Relaxed structures: KTaO3/Sr0.5Pb0.5Zr0.75Ge0.25O3 on SrSnO3(001)

Each layer is strained to the substrate's lattice, and an alloy is one ordered cell. In a superlattice, the layers' middles were held while the interfaces relaxed.

Bulk Sr0.5Pb0.5Zr0.75Ge0.25O3, strained in its (001) plane, started from a⁻a⁻c⁻ tilts (Sr0.5Pb0.5Zr0.75Ge0.25O3), relaxed in r2SCAN:
{"group": "P-1", "cell": {"a": 5.723, "b": 5.723, "c": 8.148, "alpha": 90.06, "beta": 90.14, "gamma": 90.0}, "sites": [["Ge", "1h", 0.5, 0.5, 0.5], ["O", "2i", 0.0184, 0.0439, 0.2514], ["O", "2i", 0.1917, 0.6904, 0.0126], ["O", "2i", 0.2557, 0.2676, 0.5239], ["O", "2i", 0.2595, 0.7364, 0.4864], ["O", "2i", 0.305, 0.196, 0.9737], ["O", "2i", 0.4916, 0.4599, 0.263], ["Pb", "2i", 0.4918, 0.0079, 0.2601], ["Sr", "2i", 0.0055, 0.5022, 0.7398], ["Zr", "1a", 0, 0, 0], ["Zr", "1b", 0, 0, 0.5], ["Zr", "1e", 0.5, 0.5, 0]]}

A superlattice of the two layers (3 Ge, 11 K, 72 O, 6 Pb, 7 Sr, 11 Ta and 10 Zr atoms), relaxed in r2SCAN:
120
Lattice="5.723 0 0 0 5.723 0 -0.028 -0.0607 48.318" pbc="T T T"
Ta 5.711 0.015 0.009
O 0.044 0.013 1.964
K 5.715 2.833 1.975
O 2.818 2.87 2.014
K 2.864 5.68 1.98
O 1.435 1.439 3.986
O 4.286 1.443 3.957
Ta 2.857 2.746 3.951
O 1.414 4.312 3.982
O 4.308 4.314 3.955
Ta 0.004 5.615 3.987
O 5.716 0.009 5.955
K -0.002 2.832 5.963
O 2.866 2.875 5.964
K 2.863 5.693 5.963
Ta 0 0 7.941
O 1.431 1.431 7.941
O 4.292 1.431 7.941
Ta 2.861 2.862 7.941
O 1.431 4.292 7.941
O 4.292 4.292 7.941
O 0 0 9.926
K 2.862 0 9.926
K 0 2.861 9.926
O 2.861 2.862 9.926
Ta 0 0 11.912
O 1.431 1.431 11.912
O 4.292 1.431 11.911
Ta 2.862 2.861 11.912
O 1.431 4.292 11.912
O 4.292 4.292 11.911
O 0 0 13.897
K 2.861 0 13.897
K 0 2.862 13.897
O 2.862 2.861 13.897
Ta 0.106 -0.001 15.87
O 1.406 1.418 15.875
O 4.271 1.441 15.885
Ta 2.966 2.861 15.882
O 1.407 4.303 15.872
O 4.271 4.28 15.883
K 2.91 0.001 17.834
O 5.708 -0.01 17.856
K 0.052 2.863 17.853
O 2.811 2.861 17.855
Ta 0.087 0.008 19.835
O 4.271 1.431 19.81
O 4.244 4.311 19.839
O 1.442 1.389 19.891
Ta 2.959 2.869 19.861
O 1.43 4.315 19.897
O 5.581 -0.001 21.763
O 2.906 2.81 21.788
Sr 2.926 0.04 21.858
K 0.031 2.891 21.869
O 1.758 4.602 23.74
Zr 0.016 0.014 23.888
O 1.172 1.68 23.919
O 3.977 1.111 23.963
Zr 2.843 2.861 23.984
O 4.546 4.029 24.083
O 0.221 5.566 25.944
Sr 2.833 -0.01 26.007
Pb 5.693 3.004 26.007
O 2.686 2.877 26.07
O 4.209 1.475 27.85
O 4.192 4.253 27.806
Zr -0.001 0.064 27.963
Ge 2.854 2.882 27.982
O 1.546 1.442 28.109
O 1.502 4.226 28.122
Sr 2.868 0.028 29.909
O 3.082 2.871 29.894
Pb 5.666 2.974 29.904
O 5.468 5.549 29.979
O 1.111 1.723 31.808
O 1.761 4.603 31.921
Zr -0.011 -0.023 32.023
Zr 2.851 2.838 32.023
O 3.94 1.073 32.124
O 4.59 3.953 32.237
O 0.237 0.08 34.071
Pb 0.033 2.786 34.142
Sr 2.836 5.663 34.143
O 2.619 2.784 34.166
O 4.177 4.227 35.901
O 4.199 1.452 35.988
Zr -0.015 -0.033 36.097
Ge 2.846 2.829 36.097
O 1.494 4.206 36.205
O 1.516 1.431 36.292
O 3.074 2.874 38.027
Sr 2.857 -0.005 38.05
Pb 5.66 2.872 38.051
O 5.455 5.577 38.122
O 1.129 1.681 39.979
O 1.76 4.583 40.056
Zr -0.02 -0.014 40.165
Zr 2.843 2.833 40.165
O 3.936 1.049 40.294
O 4.611 3.911 40.321
O 0.194 5.547 42.227
O 2.675 2.847 42.31
Pb 5.693 2.979 42.293
Sr 2.816 5.66 42.302
O 4.186 1.423 44.126
O 4.207 4.189 44.118
Ge 2.827 2.827 44.227
Zr -0.013 0.043 44.252
O 1.532 1.399 44.344
O 1.486 4.186 44.379
O 3.023 2.818 46.126
Sr 2.836 -0.032 46.225
Pb 5.614 3 46.171
O 5.535 5.559 46.287
O 1.342 1.331 48.09
O 1.425 4.319 48.102
O 4.231 1.241 48.229
Zr 2.826 2.803 48.241
O 4.37 4.188 48.258
